Relaxed structures from a DFT study of the reaction C (adatom) + Si (top layer) → C (top layer) + Si (adatom) (incorporation of an adatom) on clean Si(001)-2×1, strained by +1.5% in its plane

They can include metastable forms and reference structures, such as a clean host or a free molecule. Learned potentials proposed many of the starting structures, and made any amorphous part.

A slab (CH32Si112), relaxed in r2SCAN+rVV10 with the first 64 atoms held:
145
Lattice="15.6054 0 0 0 15.6054 0 0 0 22.5" pbc="T T F"
H 1.951 0.807 6
H 5.852 0.807 6
H 9.753 0.807 6
H 13.655 0.807 6
H 1.951 3.094 6
H 5.852 3.094 6
H 9.753 3.094 6
H 13.655 3.094 6
H 1.951 4.708 6
H 5.852 4.708 6
H 9.753 4.708 6
H 13.655 4.708 6
H 1.951 6.996 6
H 5.852 6.996 6
H 9.753 6.996 6
H 13.655 6.996 6
H 1.951 8.61 6
H 5.852 8.61 6
H 9.753 8.61 6
H 13.655 8.61 6
H 1.951 10.897 6
H 5.852 10.897 6
H 9.753 10.897 6
H 13.655 10.897 6
H 1.951 12.511 6
H 5.852 12.511 6
H 9.753 12.511 6
H 13.655 12.511 6
H 1.951 14.798 6
H 5.852 14.798 6
H 9.753 14.798 6
H 13.655 14.798 6
Si 1.951 1.951 6.955
Si 5.852 1.951 6.955
Si 9.753 1.951 6.955
Si 13.655 1.951 6.955
Si 1.951 5.852 6.955
Si 5.852 5.852 6.955
Si 9.753 5.852 6.955
Si 13.655 5.852 6.955
Si 1.951 9.753 6.955
Si 5.852 9.753 6.955
Si 9.753 9.753 6.955
Si 13.655 9.753 6.955
Si 1.951 13.655 6.955
Si 5.852 13.655 6.955
Si 9.753 13.655 6.955
Si 13.655 13.655 6.955
Si 0 1.951 8.3
Si 3.901 1.951 8.3
Si 7.803 1.951 8.3
Si 11.704 1.951 8.3
Si 0 5.852 8.3
Si 3.901 5.852 8.3
Si 7.803 5.852 8.3
Si 11.704 5.852 8.3
Si 0 9.753 8.3
Si 3.901 9.753 8.3
Si 7.803 9.753 8.3
Si 11.704 9.753 8.3
Si 0 13.655 8.3
Si 3.901 13.655 8.3
Si 7.803 13.655 8.3
Si 11.704 13.655 8.3
Si 7.747 0.002 9.642
Si 7.777 3.897 9.633
Si 11.774 3.9 9.637
Si 3.91 7.8 9.634
Si 7.745 7.8 9.62
Si 11.707 7.793 9.609
Si 15.544 7.804 9.637
Si 7.783 11.712 9.629
Si 11.759 11.718 9.616
Si 3.955 3.917 9.667
Si 15.585 3.912 9.657
Si 3.972 11.697 9.655
Si 15.598 11.696 9.657
Si 3.91 15.6 9.662
Si 11.729 15.601 9.663
Si 15.553 15.601 9.654
Si 9.779 3.847 10.845
Si 9.726 7.802 10.847
Si 9.78 11.761 10.843
Si 9.722 -0.001 10.897
Si 1.965 3.924 10.925
Si 1.92 7.814 10.886
Si 1.997 11.704 10.914
Si 1.914 15.575 10.926
Si 13.599 7.777 11.042
Si 5.837 0.002 11.092
Si 5.897 3.917 11.109
Si 13.677 3.907 11.114
Si 5.829 7.804 11.05
Si 5.91 11.7 11.1
Si 13.652 11.725 11.059
Si 13.645 15.584 11.119
Si 9.772 5.806 12.095
Si 9.783 9.8 12.091
Si 1.942 1.95 12.203
Si 9.749 1.944 12.199
Si 1.924 5.9 12.24
Si 2.021 9.738 12.21
Si 9.755 13.661 12.202
Si 1.931 13.626 12.264
Si 13.553 9.74 12.365
Si 13.653 1.946 12.503
Si 5.861 1.96 12.495
Si 5.912 5.902 12.49
Si 13.612 5.879 12.512
Si 5.945 9.712 12.467
Si 13.683 13.622 12.537
Si 5.871 13.657 12.49
Si 0.015 9.763 13.473
Si 0.115 1.841 13.73
Si 7.927 1.906 13.731
Si 3.783 2.045 13.704
Si 11.579 2.049 13.721
Si 11.513 5.742 13.704
Si 3.832 5.789 13.707
Si 8.024 6.141 13.672
Si 8.037 9.474 13.659
Si 3.906 9.895 13.704
Si 11.536 9.859 13.687
Si 3.815 13.548 13.722
Si 11.589 13.542 13.721
Si 7.931 13.703 13.729
Si 0.059 5.989 13.788
Si 0.142 13.581 13.823
C 8.725 7.807 14.204
Si 10.527 7.805 14.306
Si 3.076 7.873 14.416
Si 2.927 15.583 14.437
Si 10.703 15.596 14.439
Si 0.977 3.921 14.465
Si 8.807 4.006 14.469
Si 8.818 11.604 14.463
Si 0.769 7.987 14.928
Si 0.947 11.54 14.883
Si 8.481 0 15.11
Si 3.212 3.925 15.062
Si 11.028 3.902 15.129
Si 3.333 11.694 15.147
Si 11.04 11.689 15.121
Si 0.712 15.561 15.067
Si 15.196 9.846 15.843

A slab (CH32Si112), relaxed in r2SCAN+rVV10 with the first 64 atoms held:
145
Lattice="15.6054 0 0 0 15.6054 0 0 0 22.5" pbc="T T F"
H 1.951 0.807 6
H 5.852 0.807 6
H 9.753 0.807 6
H 13.655 0.807 6
H 1.951 3.094 6
H 5.852 3.094 6
H 9.753 3.094 6
H 13.655 3.094 6
H 1.951 4.708 6
H 5.852 4.708 6
H 9.753 4.708 6
H 13.655 4.708 6
H 1.951 6.996 6
H 5.852 6.996 6
H 9.753 6.996 6
H 13.655 6.996 6
H 1.951 8.61 6
H 5.852 8.61 6
H 9.753 8.61 6
H 13.655 8.61 6
H 1.951 10.897 6
H 5.852 10.897 6
H 9.753 10.897 6
H 13.655 10.897 6
H 1.951 12.511 6
H 5.852 12.511 6
H 9.753 12.511 6
H 13.655 12.511 6
H 1.951 14.798 6
H 5.852 14.798 6
H 9.753 14.798 6
H 13.655 14.798 6
Si 1.951 1.951 6.955
Si 5.852 1.951 6.955
Si 9.753 1.951 6.955
Si 13.655 1.951 6.955
Si 1.951 5.852 6.955
Si 5.852 5.852 6.955
Si 9.753 5.852 6.955
Si 13.655 5.852 6.955
Si 1.951 9.753 6.955
Si 5.852 9.753 6.955
Si 9.753 9.753 6.955
Si 13.655 9.753 6.955
Si 1.951 13.655 6.955
Si 5.852 13.655 6.955
Si 9.753 13.655 6.955
Si 13.655 13.655 6.955
Si 0 1.951 8.3
Si 3.901 1.951 8.3
Si 7.803 1.951 8.3
Si 11.704 1.951 8.3
Si 0 5.852 8.3
Si 3.901 5.852 8.3
Si 7.803 5.852 8.3
Si 11.704 5.852 8.3
Si 0 9.753 8.3
Si 3.901 9.753 8.3
Si 7.803 9.753 8.3
Si 11.704 9.753 8.3
Si 0 13.655 8.3
Si 3.901 13.655 8.3
Si 7.803 13.655 8.3
Si 11.704 13.655 8.3
Si 3.96 0.001 9.633
Si 7.784 0.001 9.645
Si 15.603 0.011 9.626
Si 11.721 3.892 9.649
Si 15.542 3.9 9.646
Si 3.946 7.801 9.622
Si 7.789 7.809 9.644
Si 11.757 7.808 9.633
Si 3.926 11.693 9.649
Si 7.741 11.705 9.644
Si 11.716 11.713 9.643
Si 15.56 11.691 9.622
Si 11.747 15.604 9.644
Si 3.934 3.909 9.656
Si 7.76 3.891 9.658
Si 15.575 7.809 9.657
Si 1.983 0.001 10.878
Si 9.744 3.835 10.92
Si 1.923 3.906 10.879
Si 1.977 7.804 10.882
Si 9.792 7.84 10.883
Si 1.921 11.696 10.877
Si 9.719 11.756 10.892
Si 9.766 15.587 10.908
Si 13.694 0.027 11.042
Si 13.649 11.676 11.046
Si 5.849 3.928 11.118
Si 13.619 3.9 11.103
Si 5.849 7.799 11.053
Si 13.652 7.829 11.105
Si 5.831 11.665 11.104
Si 5.869 15.6 11.078
Si 9.752 5.838 12.122
Si 1.947 1.953 12.182
Si 1.951 5.853 12.19
Si 1.942 9.753 12.197
Si 9.737 9.818 12.171
Si 1.934 13.65 12.176
Si 9.678 13.675 12.245
Si 9.765 1.89 12.263
Si 13.73 13.655 12.345
Si 5.825 1.949 12.472
Si 13.658 1.938 12.503
Si 5.885 5.909 12.511
Si 13.652 5.872 12.486
Si 5.874 9.688 12.501
Si 13.61 9.776 12.531
Si 5.799 13.637 12.455
Si 11.685 13.63 13.489
Si 3.771 1.845 13.714
Si 7.869 2.026 13.716
Si 0.122 2.058 13.715
Si 0.115 5.756 13.716
Si 11.554 5.871 13.667
Si 3.793 5.966 13.717
Si 8.016 6.107 13.678
Si 7.975 9.532 13.691
Si 3.789 9.636 13.717
Si 0.099 9.867 13.721
Si 7.794 13.419 13.74
Si 0.101 13.548 13.701
Si 3.756 13.744 13.699
Si 11.62 1.794 13.809
Si 11.509 9.923 13.79
C 8.646 7.819 14.19
Si 10.448 7.869 14.302
Si 10.666 3.844 14.443
Si 2.91 3.91 14.437
Si 0.981 7.814 14.446
Si 2.892 11.685 14.433
Si 0.985 15.6 14.428
Si 8.579 15.497 14.455
Si 8.46 4.027 14.919
Si 10.648 11.872 14.901
Si 10.897 15.399 14.92
Si 0.678 3.907 15.13
Si 3.206 7.802 15.133
Si 8.303 11.505 15.076
Si 0.659 11.712 15.132
Si 3.213 15.593 15.119
Si 12.051 13.522 15.852

A slab (CH32Si112), relaxed in r2SCAN+rVV10 with the first 64 atoms held:
145
Lattice="15.6054 0 0 0 15.6054 0 0 0 22.5" pbc="T T F"
H 1.951 0.807 6
H 5.852 0.807 6
H 9.753 0.807 6
H 13.655 0.807 6
H 1.951 3.094 6
H 5.852 3.094 6
H 9.753 3.094 6
H 13.655 3.094 6
H 1.951 4.708 6
H 5.852 4.708 6
H 9.753 4.708 6
H 13.655 4.708 6
H 1.951 6.996 6
H 5.852 6.996 6
H 9.753 6.996 6
H 13.655 6.996 6
H 1.951 8.61 6
H 5.852 8.61 6
H 9.753 8.61 6
H 13.655 8.61 6
H 1.951 10.897 6
H 5.852 10.897 6
H 9.753 10.897 6
H 13.655 10.897 6
H 1.951 12.511 6
H 5.852 12.511 6
H 9.753 12.511 6
H 13.655 12.511 6
H 1.951 14.798 6
H 5.852 14.798 6
H 9.753 14.798 6
H 13.655 14.798 6
Si 1.951 1.951 6.955
Si 5.852 1.951 6.955
Si 9.753 1.951 6.955
Si 13.655 1.951 6.955
Si 1.951 5.852 6.955
Si 5.852 5.852 6.955
Si 9.753 5.852 6.955
Si 13.655 5.852 6.955
Si 1.951 9.753 6.955
Si 5.852 9.753 6.955
Si 9.753 9.753 6.955
Si 13.655 9.753 6.955
Si 1.951 13.655 6.955
Si 5.852 13.655 6.955
Si 9.753 13.655 6.955
Si 13.655 13.655 6.955
Si 0 1.951 8.3
Si 3.901 1.951 8.3
Si 7.803 1.951 8.3
Si 11.704 1.951 8.3
Si 0 5.852 8.3
Si 3.901 5.852 8.3
Si 7.803 5.852 8.3
Si 11.704 5.852 8.3
Si 0 9.753 8.3
Si 3.901 9.753 8.3
Si 7.803 9.753 8.3
Si 11.704 9.753 8.3
Si 0 13.655 8.3
Si 3.901 13.655 8.3
Si 7.803 13.655 8.3
Si 11.704 13.655 8.3
Si 3.951 0.002 9.63
Si 7.773 0.002 9.641
Si 15.594 0.011 9.63
Si 11.728 3.894 9.647
Si 15.541 3.901 9.649
Si 3.944 7.802 9.622
Si 7.786 7.81 9.641
Si 11.754 7.808 9.638
Si 7.749 11.704 9.642
Si 11.733 11.707 9.629
Si 15.568 11.69 9.621
Si 11.732 0 9.654
Si 3.937 3.91 9.66
Si 7.768 3.892 9.661
Si 15.574 7.806 9.657
Si 3.934 11.693 9.652
Si 1.976 0.002 10.878
Si 9.741 0.001 10.917
Si 9.758 3.834 10.916
Si 1.924 3.905 10.88
Si 1.976 7.802 10.882
Si 9.782 7.829 10.885
Si 1.928 11.698 10.878
Si 9.743 11.747 10.865
Si 13.657 11.672 11.041
Si 5.857 0.004 11.069
Si 13.684 0.029 11.05
Si 5.857 3.927 11.123
Si 13.62 3.897 11.111
Si 5.85 7.8 11.05
Si 13.652 7.815 11.109
Si 5.845 11.672 11.109
Si 9.76 5.828 12.124
Si 1.942 1.953 12.186
Si 1.953 5.853 12.193
Si 1.949 9.752 12.192
Si 9.763 9.821 12.162
Si 1.933 13.652 12.178
Si 9.674 13.655 12.199
Si 9.756 1.908 12.28
Si 13.722 13.648 12.343
Si 5.798 13.652 12.45
Si 5.828 1.949 12.479
Si 13.639 1.937 12.519
Si 5.888 5.915 12.511
Si 13.643 5.864 12.505
Si 5.871 9.69 12.502
Si 13.63 9.767 12.521
Si 11.663 13.654 13.468
Si 3.77 1.843 13.713
Si 7.87 1.982 13.728
Si 0.114 2.057 13.717
Si 0.116 5.753 13.721
Si 11.541 5.832 13.692
Si 3.796 5.968 13.719
Si 8.018 6.137 13.675
Si 7.983 9.49 13.68
Si 3.789 9.636 13.72
Si 0.111 9.862 13.719
Si 0.094 13.55 13.699
Si 7.828 13.58 13.682
Si 3.757 13.754 13.7
Si 11.588 1.83 13.814
Si 11.539 9.893 13.777
C 8.679 7.822 14.232
Si 2.916 3.909 14.438
Si 0.988 7.809 14.449
Si 10.478 7.848 14.36
Si 2.898 11.693 14.43
Si 0.978 15.601 14.43
Si 8.551 4.031 14.733
Si 10.835 3.866 14.758
Si 8.456 11.574 14.788
Si 8.486 15.56 14.804
Si 10.805 11.876 14.905
Si 10.854 15.42 14.919
Si 0.686 3.904 15.129
Si 3.213 7.802 15.14
Si 0.665 11.713 15.125
Si 3.207 15.596 15.125
Si 12.106 13.62 15.839

A slab (CH32Si112), relaxed in r2SCAN+rVV10 with the first 64 atoms held:
145
Lattice="15.6054 0 0 0 15.6054 0 0 0 22.5" pbc="T T F"
H 1.951 0.807 6
H 5.852 0.807 6
H 9.753 0.807 6
H 13.655 0.807 6
H 1.951 3.094 6
H 5.852 3.094 6
H 9.753 3.094 6
H 13.655 3.094 6
H 1.951 4.708 6
H 5.852 4.708 6
H 9.753 4.708 6
H 13.655 4.708 6
H 1.951 6.996 6
H 5.852 6.996 6
H 9.753 6.996 6
H 13.655 6.996 6
H 1.951 8.61 6
H 5.852 8.61 6
H 9.753 8.61 6
H 13.655 8.61 6
H 1.951 10.897 6
H 5.852 10.897 6
H 9.753 10.897 6
H 13.655 10.897 6
H 1.951 12.511 6
H 5.852 12.511 6
H 9.753 12.511 6
H 13.655 12.511 6
H 1.951 14.798 6
H 5.852 14.798 6
H 9.753 14.798 6
H 13.655 14.798 6
Si 1.951 1.951 6.955
Si 5.852 1.951 6.955
Si 9.753 1.951 6.955
Si 13.655 1.951 6.955
Si 1.951 5.852 6.955
Si 5.852 5.852 6.955
Si 9.753 5.852 6.955
Si 13.655 5.852 6.955
Si 1.951 9.753 6.955
Si 5.852 9.753 6.955
Si 9.753 9.753 6.955
Si 13.655 9.753 6.955
Si 1.951 13.655 6.955
Si 5.852 13.655 6.955
Si 9.753 13.655 6.955
Si 13.655 13.655 6.955
Si 0 1.951 8.3
Si 3.901 1.951 8.3
Si 7.803 1.951 8.3
Si 11.704 1.951 8.3
Si 0 5.852 8.3
Si 3.901 5.852 8.3
Si 7.803 5.852 8.3
Si 11.704 5.852 8.3
Si 0 9.753 8.3
Si 3.901 9.753 8.3
Si 7.803 9.753 8.3
Si 11.704 9.753 8.3
Si 0 13.655 8.3
Si 3.901 13.655 8.3
Si 7.803 13.655 8.3
Si 11.704 13.655 8.3
Si 3.921 0.002 9.641
Si 15.563 0.012 9.615
Si 3.966 3.91 9.645
Si 11.759 3.893 9.648
Si 3.908 7.801 9.634
Si 7.763 7.811 9.647
Si 11.733 7.807 9.63
Si 15.537 7.805 9.644
Si 3.96 11.694 9.639
Si 7.769 11.707 9.639
Si 11.747 11.71 9.644
Si 15.596 11.69 9.631
Si 11.709 15.603 9.649
Si 7.754 -0.001 9.652
Si 7.79 3.892 9.652
Si 15.573 3.902 9.661
Si 1.922 0.005 10.874
Si 9.784 3.83 10.902
Si 1.98 3.907 10.881
Si 1.913 7.801 10.88
Si 9.762 7.827 10.881
Si 1.98 11.698 10.88
Si 9.751 11.763 10.884
Si 9.722 15.599 10.931
Si 13.657 0.034 11.033
Si 5.826 0.003 11.085
Si 5.887 3.928 11.102
Si 13.656 3.898 11.128
Si 5.817 7.798 11.061
Si 13.618 7.808 11.098
Si 5.87 11.672 11.092
Si 13.686 11.67 11.057
Si 9.783 5.821 12.12
Si 1.944 1.953 12.184
Si 1.951 5.855 12.194
Si 1.947 9.75 12.19
Si 9.771 9.825 12.155
Si 1.931 13.657 12.175
Si 9.783 1.908 12.271
Si 9.686 13.662 12.253
Si 13.739 13.665 12.332
Si 13.634 1.927 12.521
Si 5.823 1.966 12.472
Si 5.885 5.899 12.507
Si 13.628 5.873 12.516
Si 5.866 9.702 12.496
Si 13.631 9.749 12.519
Si 5.778 13.636 12.45
Si 11.704 13.674 13.474
Si 0.113 1.845 13.712
Si 7.871 1.963 13.704
Si 3.771 2.058 13.716
Si 3.796 5.763 13.719
Si 11.527 5.774 13.718
Si 0.109 5.958 13.723
Si 8.015 6.142 13.661
Si 7.98 9.476 13.655
Si 0.109 9.641 13.72
Si 3.785 9.844 13.715
Si 3.746 13.546 13.704
Si 7.783 13.543 13.72
Si 0.099 13.755 13.698
Si 11.584 1.896 13.819
Si 11.546 9.885 13.773
C 8.69 7.819 14.21
Si 2.889 0.001 14.436
Si 0.989 3.903 14.442
Si 10.493 7.827 14.362
Si 0.977 11.7 14.429
Si 8.797 4.009 14.47
Si 2.895 7.802 14.451
Si 8.475 11.555 14.734
Si 8.514 15.539 14.755
Si 10.819 11.883 14.884
Si 10.888 15.446 14.883
Si 3.221 3.909 15.125
Si 11.009 3.876 15.054
Si 0.666 7.801 15.145
Si 3.207 11.699 15.122
Si 0.659 15.597 15.118
Si 12.097 13.625 15.85

A slab (CH32Si112), relaxed in r2SCAN+rVV10 with the first 64 atoms held:
145
Lattice="15.6054 0 0 0 15.6054 0 0 0 22.5" pbc="T T F"
H 1.951 0.807 6
H 5.852 0.807 6
H 9.753 0.807 6
H 13.655 0.807 6
H 1.951 3.094 6
H 5.852 3.094 6
H 9.753 3.094 6
H 13.655 3.094 6
H 1.951 4.708 6
H 5.852 4.708 6
H 9.753 4.708 6
H 13.655 4.708 6
H 1.951 6.996 6
H 5.852 6.996 6
H 9.753 6.996 6
H 13.655 6.996 6
H 1.951 8.61 6
H 5.852 8.61 6
H 9.753 8.61 6
H 13.655 8.61 6
H 1.951 10.897 6
H 5.852 10.897 6
H 9.753 10.897 6
H 13.655 10.897 6
H 1.951 12.511 6
H 5.852 12.511 6
H 9.753 12.511 6
H 13.655 12.511 6
H 1.951 14.798 6
H 5.852 14.798 6
H 9.753 14.798 6
H 13.655 14.798 6
Si 1.951 1.951 6.955
Si 5.852 1.951 6.955
Si 9.753 1.951 6.955
Si 13.655 1.951 6.955
Si 1.951 5.852 6.955
Si 5.852 5.852 6.955
Si 9.753 5.852 6.955
Si 13.655 5.852 6.955
Si 1.951 9.753 6.955
Si 5.852 9.753 6.955
Si 9.753 9.753 6.955
Si 13.655 9.753 6.955
Si 1.951 13.655 6.955
Si 5.852 13.655 6.955
Si 9.753 13.655 6.955
Si 13.655 13.655 6.955
Si 0 1.951 8.3
Si 3.901 1.951 8.3
Si 7.803 1.951 8.3
Si 11.704 1.951 8.3
Si 0 5.852 8.3
Si 3.901 5.852 8.3
Si 7.803 5.852 8.3
Si 11.704 5.852 8.3
Si 0 9.753 8.3
Si 3.901 9.753 8.3
Si 7.803 9.753 8.3
Si 11.704 9.753 8.3
Si 0 13.655 8.3
Si 3.901 13.655 8.3
Si 7.803 13.655 8.3
Si 11.704 13.655 8.3
Si 3.92 0.002 9.642
Si 7.75 0.001 9.646
Si 11.711 0 9.646
Si 15.562 0.012 9.617
Si 3.968 3.91 9.647
Si 3.909 7.802 9.636
Si 7.761 7.811 9.647
Si 11.73 7.806 9.633
Si 15.536 7.805 9.645
Si 3.963 11.694 9.64
Si 7.769 11.704 9.635
Si 11.753 11.707 9.638
Si 15.598 11.69 9.633
Si 7.791 3.892 9.653
Si 11.759 3.894 9.651
Si 15.573 3.902 9.662
Si 1.921 0.004 10.876
Si 9.721 -0.001 10.914
Si 9.783 3.83 10.907
Si 1.982 3.906 10.882
Si 1.913 7.801 10.88
Si 9.757 7.827 10.885
Si 1.983 11.699 10.881
Si 9.756 11.745 10.868
Si 13.654 0.033 11.036
Si 5.827 0.004 11.084
Si 5.889 3.929 11.105
Si 13.655 3.898 11.13
Si 5.819 7.803 11.066
Si 13.617 7.807 11.101
Si 5.874 11.673 11.095
Si 13.687 11.67 11.057
Si 9.779 5.821 12.123
Si 1.945 1.953 12.185
Si 1.951 5.854 12.194
Si 1.948 9.749 12.191
Si 9.769 9.82 12.164
Si 1.933 13.656 12.178
Si 9.676 13.656 12.201
Si 9.778 1.906 12.27
Si 13.725 13.663 12.338
Si 13.633 1.927 12.525
Si 5.828 1.967 12.476
Si 5.887 5.902 12.511
Si 13.629 5.873 12.52
Si 5.872 9.705 12.505
Si 13.632 9.75 12.52
Si 5.796 13.639 12.452
Si 11.668 13.664 13.462
Si 0.114 1.843 13.714
Si 7.877 1.963 13.715
Si 3.772 2.059 13.716
Si 3.795 5.765 13.72
Si 11.525 5.777 13.726
Si 0.111 5.959 13.725
Si 8.015 6.152 13.676
Si 7.988 9.491 13.68
Si 0.111 9.642 13.721
Si 3.787 9.846 13.717
Si 3.756 13.549 13.702
Si 7.827 13.576 13.686
Si 0.095 13.756 13.698
Si 11.579 1.896 13.824
Si 11.546 9.88 13.777
C 8.693 7.826 14.229
Si 2.888 0.001 14.433
Si 0.99 3.902 14.443
Si 10.494 7.827 14.367
Si 0.976 11.703 14.43
Si 8.797 4.023 14.478
Si 2.892 7.804 14.452
Si 8.483 11.573 14.769
Si 8.52 15.553 14.798
Si 10.83 11.876 14.902
Si 10.889 15.445 14.905
Si 3.223 3.91 15.125
Si 11.005 3.877 15.051
Si 0.665 7.802 15.15
Si 3.208 11.703 15.118
Si 0.658 15.595 15.123
Si 12.125 13.631 15.831

A slab (CH32Si112), relaxed in r2SCAN+rVV10 with the first 64 atoms held:
145
Lattice="15.6054 0 0 0 15.6054 0 0 0 22.5" pbc="T T F"
H 1.951 0.807 6
H 5.852 0.807 6
H 9.753 0.807 6
H 13.655 0.807 6
H 1.951 3.094 6
H 5.852 3.094 6
H 9.753 3.094 6
H 13.655 3.094 6
H 1.951 4.708 6
H 5.852 4.708 6
H 9.753 4.708 6
H 13.655 4.708 6
H 1.951 6.996 6
H 5.852 6.996 6
H 9.753 6.996 6
H 13.655 6.996 6
H 1.951 8.61 6
H 5.852 8.61 6
H 9.753 8.61 6
H 13.655 8.61 6
H 1.951 10.897 6
H 5.852 10.897 6
H 9.753 10.897 6
H 13.655 10.897 6
H 1.951 12.511 6
H 5.852 12.511 6
H 9.753 12.511 6
H 13.655 12.511 6
H 1.951 14.798 6
H 5.852 14.798 6
H 9.753 14.798 6
H 13.655 14.798 6
Si 1.951 1.951 6.955
Si 5.852 1.951 6.955
Si 9.753 1.951 6.955
Si 13.655 1.951 6.955
Si 1.951 5.852 6.955
Si 5.852 5.852 6.955
Si 9.753 5.852 6.955
Si 13.655 5.852 6.955
Si 1.951 9.753 6.955
Si 5.852 9.753 6.955
Si 9.753 9.753 6.955
Si 13.655 9.753 6.955
Si 1.951 13.655 6.955
Si 5.852 13.655 6.955
Si 9.753 13.655 6.955
Si 13.655 13.655 6.955
Si 0 1.951 8.3
Si 3.901 1.951 8.3
Si 7.803 1.951 8.3
Si 11.704 1.951 8.3
Si 0 5.852 8.3
Si 3.901 5.852 8.3
Si 7.803 5.852 8.3
Si 11.704 5.852 8.3
Si 0 9.753 8.3
Si 3.901 9.753 8.3
Si 7.803 9.753 8.3
Si 11.704 9.753 8.3
Si 0 13.655 8.3
Si 3.901 13.655 8.3
Si 7.803 13.655 8.3
Si 11.704 13.655 8.3
Si 3.956 0.002 9.646
Si 7.752 3.894 9.632
Si 11.724 3.894 9.634
Si 15.555 3.905 9.648
Si 3.945 7.803 9.626
Si 7.78 7.805 9.627
Si 11.765 7.803 9.621
Si 15.586 7.801 9.642
Si 7.747 11.707 9.64
Si 11.73 11.708 9.642
Si 15.548 11.704 9.641
Si 11.749 15.603 9.646
Si 7.78 0.001 9.653
Si 15.585 0.002 9.656
Si 3.93 3.908 9.66
Si 3.936 11.7 9.652
Si 9.786 7.802 10.842
Si 1.98 0.017 10.9
Si 9.771 -0.001 10.902
Si 9.731 3.842 10.87
Si 1.93 3.92 10.905
Si 1.975 7.801 10.884
Si 1.93 11.709 10.875
Si 9.732 11.759 10.873
Si 5.855 7.804 11.049
Si 5.87 0.005 11.102
Si 5.859 3.907 11.095
Si 13.622 3.884 11.079
Si 13.67 7.796 11.076
Si 5.849 11.689 11.113
Si 13.632 11.702 11.098
Si 13.662 15.598 11.094
Si 9.732 5.82 12.097
Si 9.732 9.781 12.103
Si 9.733 1.934 12.221
Si 1.932 1.971 12.219
Si 1.924 5.873 12.217
Si 1.924 9.755 12.173
Si 1.935 13.658 12.194
Si 9.737 13.668 12.22
Si 13.627 1.941 12.488
Si 5.838 1.965 12.502
Si 13.658 5.842 12.458
Si 5.925 5.885 12.459
Si 5.897 9.705 12.493
Si 13.679 9.733 12.485
Si 13.636 13.65 12.503
Si 5.845 13.652 12.496
Si 11.561 5.827 13.632
Si 11.564 9.767 13.642
Si 11.569 1.828 13.748
Si 3.769 1.906 13.749
Si 0.074 2.067 13.723
Si 7.893 2.088 13.742
Si 0.096 5.78 13.716
Si 3.859 5.907 13.664
Si 8.015 6.072 13.675
Si 8.01 9.525 13.684
Si 3.786 9.741 13.669
Si 0.156 9.829 13.725
Si 7.897 13.518 13.741
Si 0.102 13.556 13.722
Si 3.773 13.775 13.72
Si 11.57 13.771 13.752
C 8.628 7.799 14.169
Si 10.429 7.797 14.204
Si 0.956 0.022 14.433
Si 10.61 3.845 14.409
Si 10.613 11.752 14.412
Si 8.775 0.001 14.463
Si 2.853 3.952 14.501
Si 2.858 11.744 14.458
Si 0.613 7.787 14.872
Si 3.231 7.799 14.904
Si 8.417 4.06 15.028
Si 8.42 11.544 15.026
Si 3.187 0.026 15.108
Si 0.637 11.7 15.142
Si 11.005 -0.002 15.166
Si 0.597 3.926 15.176
Si 1.902 6.732 16.44
